Relaxed point defects in Si8Ge (P21)

Each is one defect in a periodic cell, named by the atoms that it adds and removes. Nearby atoms may have rearranged, and its site needn't be the most stable one. Unless it was free, the lattice is the bulk crystal's, which may come from another functional.

One Ge vacancy (Ge7Si64, charge +2), loosely relaxed in r2SCAN+rVV10:
71
Lattice="8.7382 -5.3421 -0.0058 8.7382 5.3421 -0.0058 -3.4972 0 15.83" pbc="T T T"
Si 11.801 2.992 0.302
Si 7.42 -3.693 0.436
Si 11.779 -2.367 0.473
Si 7.462 1.668 0.491
Si 0.486 0.332 1.24
Si 4.734 -1.012 1.289
Si 9.191 0.254 1.29
Si 13.509 -1.026 1.358
Si 11 1.602 1.991
Si 6.431 -2.386 2.121
Si 6.558 3.037 2.201
Si 10.895 -3.698 2.267
Si 8.215 -1.155 2.965
Si 8.39 4.346 2.962
Si 12.587 0.253 3.089
Si 4.003 0.362 3.069
Si 10.112 2.912 3.687
Si 5.692 -3.741 3.921
Si 5.774 1.673 3.936
Si 9.747 -2.598 4.066
Si 7.671 -4.859 4.618
Si 2.98 -1.039 4.608
Si 11.093 -0.635 4.73
Si 7.49 0.25 4.661
Ge 9.584 1.215 5.292
Ge 5.174 -2.649 6.038
Ge 5.339 2.736 6.036
Si 6.714 -0.855 6.549
Si 6.907 4.597 6.523
Si 12.035 -1.562 6.626
Si 3.118 -1.552 6.808
Si 10.197 -2.807 7.266
Si 10.116 2.363 7.334
Si 5.654 -4.434 7.666
Si 5.697 0.963 7.664
Si 8.251 -1.774 8.064
Si 8.292 3.58 8.134
Si 12.569 -0.285 8.498
Si 3.843 -0.181 8.512
Si 2.001 1.113 9.083
Si 10.78 1.059 9.138
Si 7.19 -3.551 9.221
Si 7.209 1.785 9.251
Ge 0.004 -0.004 9.725
Ge 8.756 -0.03 9.715
Ge 4.362 -1.392 10.526
Ge 4.379 3.936 10.552
Si 2.758 -3.179 11.066
Si 6.452 -2.412 11.12
Si 2.731 2.18 11.064
Si 6.475 2.925 11.152
Si -0.484 -1.014 11.868
Si 8.232 -1.047 11.853
Si 3.91 0.383 12.067
Si 12.666 0.376 12.081
Si 1.322 -2.289 12.715
Si 10.031 -2.3 12.74
Si 5.727 -3.736 12.888
Si 5.721 1.597 12.903
Si 11.717 -0.983 13.745
Si 2.986 -0.95 13.748
Si -1.244 0.317 13.666
Si 7.489 0.282 13.662
Si 9.238 1.654 14.432
Si 4.769 -2.333 14.527
Si 0.47 1.671 14.531
Si 4.776 3.002 14.543
Si 6.554 4.324 15.338
Si 6.557 -1.054 15.379
Si 10.89 0.33 15.468
Si 2.178 0.374 15.487

One Ge vacancy (Ge7Si64, charge -2), loosely relaxed in r2SCAN+rVV10:
71
Lattice="8.7382 -5.3421 -0.0058 8.7382 5.3421 -0.0058 -3.4972 0 15.83" pbc="T T T"
Si 11.822 -2.34 0.347
Si 11.846 3.019 0.363
Si 7.468 -3.678 0.468
Si 7.448 1.674 0.454
Si 13.523 -1.029 1.347
Si 0.505 0.329 1.332
Si 9.219 0.339 1.282
Si 4.768 -0.973 1.404
Si 2.312 1.685 2.125
Si 11.021 1.676 2.081
Si 6.531 -2.344 2.168
Si 6.495 2.923 2.195
Si 8.298 -1.048 2.963
Si 8.254 4.245 2.957
Si 12.687 0.324 3.097
Si 4.044 0.435 3.189
Si 10.086 -2.319 3.787
Si 10.082 2.995 3.767
Si 5.739 -3.699 3.94
Si 5.753 1.846 4.192
Si 7.446 -5.139 4.733
Si 2.499 -0.514 4.738
Si 7.535 0.308 4.689
Si 11.465 -0.705 4.856
Ge 9.729 1.131 5.323
Ge 0.852 1.225 5.341
Ge 5.183 -2.661 6.079
Si 6.355 4.36 6.473
Si 6.697 -0.81 6.564
Si 12.619 -1.844 6.731
Si 3.13 -1.609 6.691
Si 10.382 -2.901 7.297
Si 10.052 2.418 7.315
Si 5.378 1.05 7.506
Si 5.642 -4.39 7.695
Si 8.351 -1.759 8.026
Si 8.055 3.525 7.976
Si 3.787 -0.315 8.502
Si 12.515 -0.244 8.473
Si 1.987 1.017 9.127
Si 10.698 1.096 9.131
Si 7.011 1.731 9.129
Si 7.233 -3.531 9.174
Ge -0.072 -0.079 9.621
Ge 8.65 0.005 9.664
Ge 4.367 -1.429 10.544
Ge 4.335 3.955 10.528
Si 6.48 -2.431 11.106
Si 2.733 2.121 11.057
Si 11.483 2.138 11.071
Si 6.426 2.891 11.083
Si -0.52 -1.063 11.812
Si 8.231 -1.015 11.836
Si 3.933 0.361 12.094
Si 12.665 0.37 12.092
Si 1.306 -2.303 12.711
Si 10.054 -2.291 12.7
Si 5.745 -3.743 12.882
Si 5.731 1.611 12.891
Si -1.238 0.285 13.647
Si 7.5 0.314 13.662
Si 2.976 -0.977 13.757
Si 11.728 -0.969 13.753
Si 4.791 -2.334 14.533
Si 0.502 1.66 14.457
Si 9.251 1.672 14.474
Si 4.793 3.017 14.542
Si 6.563 -1.007 15.371
Si 6.573 4.336 15.385
Si 2.179 0.349 15.494
Si 10.928 0.346 15.492

One Ge vacancy (Ge7Si64, charge -4), loosely relaxed in r2SCAN+rVV10:
71
Lattice="8.7382 -5.3421 -0.0058 8.7382 5.3421 -0.0058 -3.4972 0 15.83" pbc="T T T"
Si 11.818 -2.329 0.356
Si 11.833 3.015 0.364
Si 7.447 -3.667 0.469
Si 7.427 1.695 0.482
Si 0.483 0.346 1.328
Si 9.201 0.35 1.305
Si 4.746 -0.977 1.411
Si 13.502 -1.015 1.381
Si 11.027 -3.638 2.124
Si 11.008 1.694 2.107
Si 6.51 -2.35 2.186
Si 6.461 2.921 2.254
Si 8.266 -1.037 2.985
Si 8.226 4.283 2.953
Si 12.65 0.331 3.145
Si 4.03 0.457 3.187
Si 10.08 -2.284 3.791
Si 10.042 3.047 3.764
Si 5.744 -3.723 3.966
Si 5.671 1.877 4.292
Si 2.495 -0.494 4.748
Si 7.465 0.318 4.706
Si 7.486 -5.131 4.778
Si 11.362 -0.626 4.923
Ge 9.604 -4.079 5.337
Ge 9.649 1.201 5.291
Ge 5.205 -2.702 6.114
Si 6.448 4.211 6.428
Si 12.559 -1.963 6.573
Si 6.706 -0.838 6.61
Si 3.161 -1.605 6.697
Si 10.34 -2.808 7.285
Si 10.085 2.406 7.324
Si 5.5 1.123 7.432
Si 14.412 0.817 7.637
Si 8.135 3.545 8.012
Si 8.317 -1.807 8.07
Si 12.509 -0.37 8.362
Si 3.867 -0.231 8.445
Si 10.755 1.024 9.089
Si 2.024 1.07 9.084
Si 7.072 1.725 9.141
Si 7.2 -3.595 9.177
Ge -0.007 -0.066 9.645
Ge 8.684 -0.022 9.671
Ge 4.375 -1.417 10.494
Ge 4.362 3.947 10.492
Si 2.757 2.133 11.046
Si 11.485 2.135 11.028
Si 6.475 -2.453 11.098
Si 6.457 2.896 11.084
Si -0.506 -1.045 11.828
Si 8.237 -1.043 11.836
Si 3.941 0.357 12.074
Si 12.672 0.368 12.065
Si 1.314 -2.313 12.703
Si 10.064 -2.308 12.702
Si 5.736 -3.739 12.889
Si 5.736 1.615 12.886
Si 2.979 -0.972 13.748
Si 11.727 -0.962 13.743
Si -1.237 0.293 13.663
Si 7.496 0.302 13.655
Si 4.785 -2.328 14.538
Si 0.506 1.668 14.473
Si 9.242 1.67 14.47
Si 4.786 3.014 14.546
Si 6.555 -0.994 15.383
Si 6.561 4.344 15.392
Si 2.177 0.343 15.503
Si 10.915 0.34 15.499

One Ge vacancy (Ge7Si64, charge +1, atomic moments summing to 0.4 μB), loosely relaxed in r2SCAN+rVV10:
71
Lattice="8.7382 -5.3421 -0.0058 8.7382 5.3421 -0.0058 -3.4972 0 15.83" pbc="T T T"
Si 11.788 2.987 0.307
Si 7.415 -3.692 0.441
Si 11.769 -2.373 0.483
Si 7.447 1.668 0.485
Si 0.474 0.316 1.242
Si 4.716 -1.006 1.287
Si 9.177 0.256 1.284
Si 13.495 -1.028 1.37
Si 10.984 1.598 2.003
Si 6.41 -2.38 2.117
Si 6.554 3.028 2.2
Si 10.865 -3.702 2.272
Si 8.203 -1.156 2.953
Si 8.355 4.353 2.974
Si 12.568 0.244 3.111
Si 3.987 0.364 3.072
Si 10.093 2.915 3.691
Si 5.68 -3.749 3.918
Si 5.765 1.67 3.941
Si 9.657 -2.661 4.07
Si 7.75 -4.744 4.588
Si 2.982 -1.053 4.609
Si 11.065 -0.689 4.75
Si 7.482 0.243 4.657
Ge 9.584 1.203 5.291
Ge 5.176 -2.643 6.039
Ge 5.36 2.768 6.035
Si 6.944 4.646 6.487
Si 6.739 -0.865 6.56
Si 12.025 -1.587 6.655
Si 3.12 -1.538 6.815
Si 10.204 -2.907 7.212
Si 10.12 2.368 7.332
Si 5.671 -4.426 7.669
Si 5.714 0.968 7.653
Si 8.311 -1.786 8.055
Si 8.297 3.599 8.122
Si 12.583 -0.28 8.49
Si 3.849 -0.161 8.518
Si 2.014 1.143 9.106
Si 10.791 1.065 9.135
Si 7.216 -3.544 9.214
Si 7.222 1.795 9.243
Ge 0.026 -0.003 9.728
Ge 8.762 -0.03 9.7
Ge 4.377 -1.382 10.527
Ge 4.375 3.937 10.555
Si 2.766 -3.173 11.061
Si 6.466 -2.412 11.114
Si 2.739 2.174 11.085
Si 6.475 2.923 11.149
Si 8.241 -1.038 11.847
Si -0.484 -1.017 11.866
Si 3.921 0.384 12.08
Si 12.667 0.379 12.084
Si 1.324 -2.293 12.713
Si 10.031 -2.295 12.745
Si 5.732 -3.735 12.882
Si 5.731 1.596 12.907
Si 2.987 -0.956 13.75
Si 11.713 -0.973 13.748
Si -1.244 0.312 13.664
Si 7.493 0.282 13.665
Si 9.24 1.655 14.438
Si 4.771 -2.341 14.527
Si 0.463 1.672 14.532
Si 4.767 3 14.54
Si 6.544 4.32 15.334
Si 6.552 -1.054 15.38
Si 10.885 0.329 15.48
Si 2.172 0.368 15.479

One Ge vacancy (Ge7Si64, charge -1, atomic moments summing to 0.4 μB), loosely relaxed in r2SCAN+rVV10:
71
Lattice="8.7382 -5.3421 -0.0058 8.7382 5.3421 -0.0058 -3.4972 0 15.83" pbc="T T T"
Si 11.809 -2.338 0.335
Si 7.452 1.666 0.435
Si 11.832 3.029 0.355
Si 7.453 -3.669 0.463
Si 13.49 -1.012 1.335
Si 0.481 0.332 1.322
Si 9.221 0.348 1.279
Si 4.77 -0.978 1.381
Si 11.008 -3.64 2.1
Si 11.016 1.691 2.076
Si 6.5 2.973 2.141
Si 6.52 -2.345 2.172
Si 8.289 -1.042 2.944
Si 8.252 4.259 2.968
Si 12.675 0.34 3.09
Si 3.939 0.382 3.162
Si 10.065 -2.314 3.79
Si 10.066 2.992 3.765
Si 5.725 -3.694 3.945
Si 5.809 1.633 3.954
Si 7.434 -5.129 4.737
Si 7.576 0.257 4.741
Si 11.443 -0.684 4.836
Si 2.46 -0.524 4.771
Ge 9.745 1.147 5.334
Ge 0.837 1.234 5.35
Ge 5.18 -2.663 6.08
Si 6.384 4.424 6.537
Si 6.707 -0.844 6.6
Si 12.606 -1.79 6.692
Si 3.135 -1.613 6.709
Si 10.402 -2.907 7.292
Si 10.06 2.414 7.334
Si 5.421 0.994 7.544
Si 5.652 -4.351 7.727
Si 8.384 -1.76 8.045
Si 8.071 3.523 8.003
Si 3.795 -0.328 8.522
Si 12.542 -0.243 8.48
Si 2.002 1.018 9.13
Si 10.71 1.084 9.139
Si 7.262 -3.523 9.2
Si 7.036 1.724 9.152
Ge -0.053 -0.078 9.635
Ge 8.671 0.001 9.684
Ge 4.344 3.948 10.533
Ge 4.371 -1.434 10.56
Si 6.488 -2.421 11.121
Si 2.736 2.126 11.058
Si 11.49 2.135 11.073
Si 6.433 2.893 11.091
Si -0.515 -1.062 11.817
Si 8.236 -1.009 11.85
Si 3.931 0.365 12.096
Si 12.671 0.369 12.091
Si 1.305 -2.305 12.71
Si 10.055 -2.288 12.7
Si 5.746 -3.742 12.884
Si 5.728 1.613 12.894
Si -1.238 0.288 13.646
Si 7.497 0.323 13.666
Si 2.973 -0.977 13.752
Si 11.723 -0.964 13.75
Si 0.496 1.665 14.45
Si 4.785 -2.331 14.529
Si 9.246 1.68 14.473
Si 4.788 3.027 14.535
Si 6.553 -1.002 15.365
Si 6.563 4.345 15.378
Si 2.171 0.356 15.485
Si 10.918 0.354 15.485

One Ge vacancy (Ge7Si64, charge -3, atomic moments summing to 0.4 μB), loosely relaxed in r2SCAN+rVV10:
71
Lattice="8.7382 -5.3421 -0.0058 8.7382 5.3421 -0.0058 -3.4972 0 15.83" pbc="T T T"
Si 11.819 -2.335 0.35
Si 11.839 3.014 0.362
Si 7.457 -3.671 0.469
Si 7.439 1.683 0.463
Si 0.491 0.336 1.327
Si 9.211 0.346 1.294
Si 4.757 -0.979 1.403
Si 13.511 -1.021 1.361
Si 11.035 -3.649 2.117
Si 11.015 1.685 2.095
Si 6.522 -2.345 2.178
Si 6.478 2.924 2.215
Si 8.282 -1.038 2.977
Si 8.239 4.264 2.955
Si 12.671 0.327 3.118
Si 4.031 0.438 3.178
Si 10.085 -2.302 3.788
Si 10.061 3.021 3.766
Si 5.742 -3.71 3.953
Si 5.697 1.86 4.218
Si 2.495 -0.504 4.741
Si 7.495 0.322 4.699
Si 7.471 -5.129 4.753
Si 11.424 -0.674 4.887
Ge 0.861 1.246 5.34
Ge 9.69 1.165 5.306
Ge 5.194 -2.676 6.095
Si 6.408 4.312 6.46
Si 12.621 -1.912 6.644
Si 6.701 -0.818 6.59
Si 3.143 -1.606 6.693
Si 10.367 -2.85 7.286
Si 10.068 2.411 7.319
Si 5.433 1.078 7.492
Si 5.655 -4.443 7.677
Si 8.336 -1.783 8.047
Si 8.094 3.535 7.997
Si 12.52 -0.315 8.417
Si 3.816 -0.279 8.481
Si 1.998 1.047 9.105
Si 10.73 1.056 9.108
Si 7.046 1.727 9.14
Si 7.217 -3.558 9.18
Ge -0.044 -0.072 9.637
Ge 8.671 -0.01 9.668
Ge 4.365 -1.427 10.522
Ge 4.349 3.948 10.513
Si 6.476 -2.44 11.105
Si 2.743 2.126 11.052
Si 11.483 2.131 11.051
Si 6.442 2.892 11.087
Si -0.514 -1.054 11.823
Si 8.234 -1.029 11.837
Si 3.935 0.358 12.085
Si 12.669 0.367 12.08
Si 1.308 -2.31 12.707
Si 10.058 -2.3 12.702
Si 5.739 -3.741 12.888
Si 5.733 1.611 12.889
Si 11.726 -0.966 13.749
Si -1.238 0.289 13.656
Si 7.499 0.307 13.659
Si 2.976 -0.976 13.752
Si 4.788 -2.331 14.536
Si 0.503 1.663 14.465
Si 9.246 1.669 14.471
Si 4.79 3.015 14.543
Si 6.558 -1 15.377
Si 6.567 4.339 15.389
Si 2.177 0.344 15.497
Si 10.921 0.344 15.495

One Si vacancy (Ge8Si63, charge +2), loosely relaxed in r2SCAN+rVV10:
71
Lattice="8.7382 -5.3421 -0.0058 8.7382 5.3421 -0.0058 -3.4972 0 15.83" pbc="T T T"
Si 11.835 -2.291 0.311
Si 11.869 3.071 0.331
Si 7.401 1.675 0.458
Si 7.468 -3.454 0.626
Si 9.368 0.56 1.046
Si 13.492 -0.979 1.346
Si 0.416 0.375 1.284
Si 4.792 -0.932 1.444
Si 10.923 -3.599 2.003
Si 11.055 1.766 2.11
Si 6.467 2.971 2.163
Si 6.681 -2.04 2.545
Si 8.214 4.295 2.905
Si 3.824 0.425 3.125
Si 12.696 0.389 3.084
Si 9.972 3.033 3.731
Si 10.095 -2.348 3.779
Si 5.732 1.547 3.904
Si 5.748 -3.667 4.024
Si 7.389 -0.143 4.386
Si 7.48 -5.114 4.695
Si 11.214 -0.487 4.719
Si 2.425 -0.55 4.769
Ge 9.45 1.143 5.145
Ge 9.563 -4.116 5.33
Ge 5.265 2.574 6.057
Ge 5.16 -2.78 6.161
Si 6.748 -1.009 6.512
Si 11.946 -1.665 6.62
Si 6.761 4.398 6.578
Si 3.121 -1.686 6.679
Si 10.156 -2.969 7.345
Si 10.061 2.273 7.261
Si 5.691 0.807 7.633
Si 14.406 0.819 7.726
Si 8.275 -1.836 8.113
Si 8.276 3.497 8.118
Si 3.81 -0.336 8.471
Si 12.539 -0.344 8.471
Si 10.756 1.015 9.102
Si 2.058 1.045 9.155
Si 7.181 1.704 9.23
Si 7.207 -3.627 9.263
Ge 0.036 -0.076 9.71
Ge 8.74 -0.075 9.707
Ge 4.391 -1.427 10.53
Ge 4.369 3.906 10.539
Si 11.503 2.133 11.029
Si 2.762 2.151 11.097
Si 6.464 2.896 11.108
Si 6.482 -2.442 11.154
Si -0.494 -1.058 11.854
Si 8.264 -1.046 11.861
Si 3.945 0.363 12.079
Si 12.684 0.364 12.074
Si 1.331 -2.31 12.691
Si 10.089 -2.268 12.758
Si 5.724 -3.738 12.924
Si 5.737 1.612 12.894
Si 7.536 0.357 13.627
Si 2.981 -0.968 13.732
Si -1.233 0.308 13.652
Si 11.745 -0.895 13.816
Si 0.505 1.67 14.465
Si 9.272 1.697 14.471
Si 4.825 3.036 14.534
Si 4.768 -2.293 14.557
Si 6.579 -0.996 15.311
Si 6.566 4.38 15.387
Si 2.164 0.338 15.472
Si 10.957 0.476 15.583

One Si vacancy (Ge8Si63, charge -2), loosely relaxed in r2SCAN+rVV10:
71
Lattice="8.7382 -5.3421 -0.0058 8.7382 5.3421 -0.0058 -3.4972 0 15.83" pbc="T T T"
Si 11.853 -2.327 0.332
Si 7.471 1.679 0.448
Si 11.842 2.984 0.355
Si 7.47 -3.677 0.455
Si 0.509 0.326 1.284
Si 9.236 0.349 1.3
Si 4.772 -1.013 1.361
Si 13.508 -0.995 1.371
Si 2.307 1.67 2.058
Si 11.049 1.667 2.132
Si 6.519 -2.372 2.169
Si 6.534 2.998 2.16
Si 8.287 -1.068 2.937
Si 8.301 4.294 2.96
Si 3.986 0.365 3.119
Si 12.672 0.269 3.201
Si 10.101 -2.319 3.687
Si 10.084 3.022 3.783
Si 5.757 -3.731 3.961
Si 5.782 1.681 3.979
Si 7.604 -5.025 4.729
Si 7.559 0.263 4.699
Si 2.501 -0.49 4.767
Si 11.394 -0.841 4.964
Ge 9.74 1.141 5.295
Ge 9.723 -3.96 5.375
Ge 4.949 2.876 5.984
Ge 5.199 -2.733 6.11
Si 6.763 4.408 6.505
Si 6.719 -0.877 6.56
Si 3.186 -1.6 6.699
Si 10.466 -2.361 7.312
Si 10.169 2.342 7.33
Si 14.265 0.727 7.637
Si 5.593 1 7.563
Si 8.276 -1.775 8.089
Si 8.297 3.544 8.073
Si 12.349 -0.696 8.343
Si 3.787 -0.187 8.454
Si 2.046 1.28 9.033
Si 7.128 -3.615 9.149
Si 10.785 0.944 9.102
Si 7.138 1.799 9.18
Ge 0.054 0.025 9.613
Ge 8.668 -0.002 9.695
Ge 4.359 -1.389 10.484
Ge 4.362 3.947 10.539
Si 11.51 2.124 11.011
Si 6.461 -2.441 11.079
Si 2.777 2.141 11.084
Si 6.473 2.951 11.101
Si -0.454 -0.999 11.797
Si 8.229 -1.044 11.838
Si 3.96 0.364 12.077
Si 12.684 0.381 12.082
Si 1.342 -2.298 12.677
Si 10.067 -2.294 12.7
Si 5.755 -3.732 12.883
Si 5.765 1.617 12.873
Si -1.211 0.3 13.646
Si 3.011 -0.972 13.742
Si 11.731 -0.96 13.742
Si 7.512 0.304 13.655
Si 9.267 1.671 14.443
Si 4.811 -2.325 14.537
Si 0.527 1.671 14.457
Si 4.798 3.015 14.516
Si 6.581 -0.995 15.381
Si 6.582 4.321 15.358
Si 2.195 0.346 15.486
Si 10.93 0.351 15.486

One Si vacancy (Ge8Si63, charge -4), loosely relaxed in r2SCAN+rVV10:
71
Lattice="8.7382 -5.3421 -0.0058 8.7382 5.3421 -0.0058 -3.4972 0 15.83" pbc="T T T"
Si 11.827 -2.336 0.349
Si 11.835 2.988 0.348
Si 7.439 1.668 0.449
Si 7.446 -3.674 0.452
Si 9.215 0.34 1.299
Si 0.488 0.352 1.309
Si 4.766 -1.014 1.376
Si 13.48 -0.989 1.379
Si 11.015 -3.618 2.126
Si 11.022 1.682 2.109
Si 6.53 -2.367 2.184
Si 6.489 2.97 2.172
Si 8.248 4.289 2.941
Si 8.313 -1.079 2.971
Si 3.961 0.373 3.126
Si 12.634 0.312 3.2
Si 10.149 -2.253 3.844
Si 10.048 3.049 3.751
Si 5.738 -3.726 3.959
Si 5.74 1.68 4.026
Si 7.53 -5.078 4.728
Si 7.524 0.263 4.702
Si 2.48 -0.492 4.77
Si 11.409 -0.607 5.105
Ge 9.667 1.219 5.276
Ge 9.643 -4.027 5.396
Ge 5.227 -2.75 6.133
Ge 4.893 2.774 6.127
Si 6.755 -0.904 6.586
Si 6.697 4.404 6.553
Si 3.192 -1.623 6.684
Si 10.392 -2.68 7.336
Si 10.141 2.363 7.339
Si 12.164 -0.805 7.637
Si 5.634 0.939 7.634
Si 14.199 0.747 7.713
Si 8.297 -1.847 8.113
Si 8.259 3.532 8.094
Si 3.803 -0.254 8.473
Si 10.895 0.858 8.974
Si 2.009 1.125 9.092
Si 7.127 -3.647 9.161
Si 7.179 1.747 9.237
Ge -0.003 -0.034 9.682
Ge 8.76 -0.032 9.672
Ge 4.333 3.984 10.235
Ge 4.365 -1.439 10.5
Si 11.496 2.068 10.951
Si 2.802 2.158 11.037
Si 6.481 -2.465 11.085
Si 6.397 2.941 11.097
Si -0.506 -1.071 11.836
Si 8.253 -1.059 11.825
Si 12.702 0.315 11.98
Si 3.941 0.354 12.064
Si 1.327 -2.354 12.655
Si 10.08 -2.324 12.69
Si 5.727 -3.762 12.861
Si 5.742 1.599 12.876
Si 7.503 0.287 13.645
Si 2.977 -1 13.716
Si 11.748 -0.967 13.701
Si -1.233 0.289 13.651
Si 9.254 1.655 14.445
Si 4.789 -2.347 14.517
Si 0.512 1.659 14.464
Si 4.792 3.007 14.528
Si 6.559 -1.009 15.372
Si 6.57 4.336 15.381
Si 2.18 0.319 15.477
Si 10.924 0.328 15.472

One Si vacancy (Ge8Si63, charge +1, atomic moments summing to 0.4 μB), loosely relaxed in r2SCAN+rVV10:
71
Lattice="8.7382 -5.3421 -0.0058 8.7382 5.3421 -0.0058 -3.4972 0 15.83" pbc="T T T"
Si 11.867 -2.327 0.279
Si 11.847 3.033 0.354
Si 7.466 -3.455 0.636
Si 7.511 1.514 0.567
Si 13.513 -1.008 1.348
Si 0.437 0.391 1.289
Si 4.755 -0.96 1.435
Si 9.358 0.142 1.451
Si 10.951 -3.575 2.009
Si 11.037 1.706 2.102
Si 6.503 2.933 2.15
Si 6.624 -2.036 2.543
Si 8.222 4.293 2.897
Si 3.838 0.442 3.107
Si 12.715 0.392 3.087
Si 9.934 -1.983 3.431
Si 9.994 3.042 3.717
Si 5.738 1.561 3.911
Si 5.736 -3.666 4.022
Si 7.371 -0.151 4.373
Si 7.49 -5.083 4.67
Si 2.39 -0.465 4.731
Si 11.226 -0.466 4.707
Ge 9.532 -3.92 5.121
Ge 9.462 1.158 5.151
Ge 5.129 -2.752 6.149
Ge 5.267 2.603 6.054
Si 6.732 -0.986 6.511
Si 3.089 -1.628 6.647
Si 11.943 -1.637 6.605
Si 6.773 4.437 6.573
Si 10.132 -2.945 7.258
Si 10.059 2.301 7.262
Si 5.683 0.829 7.635
Si 5.653 -4.494 7.724
Si 8.27 -1.822 8.102
Si 8.263 3.509 8.125
Si 3.801 -0.326 8.465
Si 12.536 -0.332 8.465
Si 10.755 1.03 9.107
Si 2.039 1.067 9.098
Si 7.175 1.712 9.241
Si 7.203 -3.611 9.257
Ge 0.031 -0.062 9.707
Ge 8.739 -0.07 9.717
Ge 4.382 -1.431 10.531
Ge 4.373 3.911 10.531
Si 11.512 2.112 11.053
Si 2.758 2.155 11.062
Si 6.464 2.896 11.127
Si 6.481 -2.44 11.158
Si -0.483 -1.062 11.854
Si 8.264 -1.049 11.883
Si 12.698 0.336 12.106
Si 3.935 0.366 12.073
Si 1.338 -2.32 12.705
Si 10.102 -2.282 12.754
Si 5.742 -3.748 12.933
Si 5.733 1.605 12.909
Si 2.996 -0.979 13.74
Si -1.216 0.286 13.666
Si 7.522 0.338 13.663
Si 11.775 -0.949 13.855
Si 0.553 1.634 14.457
Si 9.269 1.686 14.479
Si 4.794 -2.302 14.569
Si 4.83 2.95 14.626
Si 6.6 -1.008 15.357
Si 6.566 4.358 15.4
Si 2.202 0.308 15.51
Si 10.961 0.46 15.585

One Si vacancy (Ge8Si63, charge -3, atomic moments summing to 0.4 μB), loosely relaxed in r2SCAN+rVV10:
71
Lattice="8.7382 -5.3421 -0.0058 8.7382 5.3421 -0.0058 -3.4972 0 15.83" pbc="T T T"
Si 11.843 -2.327 0.341
Si 11.837 2.993 0.35
Si 7.46 -3.669 0.452
Si 7.463 1.68 0.452
Si 0.502 0.345 1.291
Si 9.232 0.35 1.304
Si 4.772 -1.011 1.366
Si 13.498 -0.988 1.373
Si 11.029 -3.645 2.087
Si 11.043 1.679 2.123
Si 6.53 -2.363 2.177
Si 6.516 2.987 2.168
Si 8.282 4.296 2.946
Si 8.313 -1.073 2.955
Si 3.975 0.37 3.119
Si 12.648 0.282 3.196
Si 10.135 -2.289 3.763
Si 10.067 3.037 3.772
Si 5.749 -3.737 3.95
Si 5.769 1.673 4
Si 7.577 -5.048 4.723
Si 7.548 0.263 4.696
Si 2.488 -0.484 4.767
Si 11.431 -0.761 5.048
Ge 9.722 1.162 5.279
Ge 9.689 -3.988 5.408
Ge 4.878 2.818 6.024
Ge 5.213 -2.737 6.108
Si 6.713 4.384 6.5
Si 6.759 -0.905 6.565
Si 3.195 -1.602 6.688
Si 10.534 -2.433 7.298
Si 10.156 2.362 7.317
Si 5.63 0.964 7.569
Si 14.28 0.75 7.652
Si 8.342 -1.803 8.079
Si 8.278 3.547 8.062
Si 12.345 -0.632 8.259
Si 3.809 -0.208 8.456
Si 2.051 1.239 9.027
Si 7.163 -3.612 9.145
Si 10.798 0.972 9.089
Si 7.155 1.782 9.188
Ge 0.056 0.007 9.623
Ge 8.698 -0.012 9.686
Ge 4.372 -1.397 10.49
Ge 4.354 3.961 10.477
Si 11.506 2.132 11.012
Si 6.478 -2.445 11.072
Si 2.781 2.144 11.063
Si 6.459 2.951 11.092
Si -0.468 -1.01 11.804
Si 8.241 -1.044 11.833
Si 3.958 0.367 12.073
Si 12.687 0.375 12.06
Si 1.334 -2.301 12.681
Si 10.075 -2.299 12.697
Si 5.752 -3.73 12.873
Si 5.759 1.622 12.872
Si -1.216 0.305 13.645
Si 7.51 0.305 13.649
Si 3.002 -0.971 13.737
Si 11.738 -0.957 13.734
Si 9.262 1.672 14.446
Si 4.807 -2.323 14.53
Si 0.524 1.673 14.462
Si 4.801 3.019 14.523
Si 6.576 -0.991 15.379
Si 6.58 4.34 15.365
Si 2.193 0.344 15.486
Si 10.927 0.348 15.484

One interstitial Ge atom (Ge9Si64, charge +2), loosely relaxed in r2SCAN+rVV10:
73
Lattice="8.7382 -5.3421 -0.0058 8.7382 5.3421 -0.0058 -3.4972 0 15.83" pbc="T T T"
Si 11.844 -2.353 0.319
Si 11.846 2.993 0.311
Si 7.466 -3.698 0.432
Si 7.457 1.65 0.437
Si 9.258 0.346 1.232
Si 4.781 -1.032 1.325
Si 13.512 -1.04 1.329
Si 0.49 0.315 1.255
Si 2.297 1.633 2.03
Si 11.045 1.675 2.048
Si 6.511 -2.4 2.144
Si 6.513 2.956 2.139
Si 8.265 -1.045 2.881
Si 8.298 4.235 2.872
Si 3.974 0.329 3.063
Si 12.663 0.302 3.075
Si 10.137 -2.329 3.694
Si 10.062 2.972 3.705
Si 5.729 1.636 3.939
Si 5.742 -3.775 3.96
Si 7.57 -5.204 4.681
Si 2.624 -0.678 4.692
Si 7.496 0.272 4.71
Si 11.229 -0.523 4.761
Ge 7.896 -2.488 5.109
Ge 1.085 1.081 5.291
Ge 9.612 1.238 5.299
Ge 5.186 -2.774 6.149
Ge 5.226 2.633 6.081
Si 6.801 4.393 6.595
Si 3.201 -1.636 6.723
Si 11.944 -1.619 6.679
Si 6.674 -0.843 6.68
Si 10.183 -2.995 7.336
Si 10.162 2.354 7.345
Si 5.704 -4.523 7.719
Si 5.632 0.96 7.765
Si 8.281 -1.827 8.142
Si 8.314 3.517 8.153
Si 3.813 -0.288 8.512
Si 12.568 -0.322 8.504
Si 10.8 1.038 9.147
Si 2.032 1.044 9.18
Si 7.213 -3.629 9.267
Si 7.226 1.743 9.285
Ge 8.778 -0.057 9.734
Ge 0.026 -0.068 9.753
Ge 4.391 -1.431 10.539
Ge 4.399 3.903 10.552
Si 6.481 -2.441 11.137
Si 2.784 2.141 11.086
Si 11.522 2.133 11.068
Si 6.491 2.903 11.164
Si -0.471 -1.063 11.888
Si 8.267 -1.072 11.865
Si 3.959 0.352 12.083
Si 12.697 0.353 12.082
Si 1.345 -2.326 12.717
Si 10.083 -2.322 12.721
Si 5.756 -3.762 12.9
Si 5.753 1.577 12.908
Si 3.007 -0.991 13.736
Si 11.742 -0.984 13.744
Si -1.215 0.294 13.667
Si 7.525 0.287 13.655
Si 9.271 1.64 14.449
Si 4.798 -2.341 14.524
Si 0.535 1.637 14.462
Si 4.801 3 14.527
Si 6.581 -1.039 15.348
Si 6.58 4.312 15.35
Si 2.206 0.321 15.469
Si 10.93 0.331 15.477
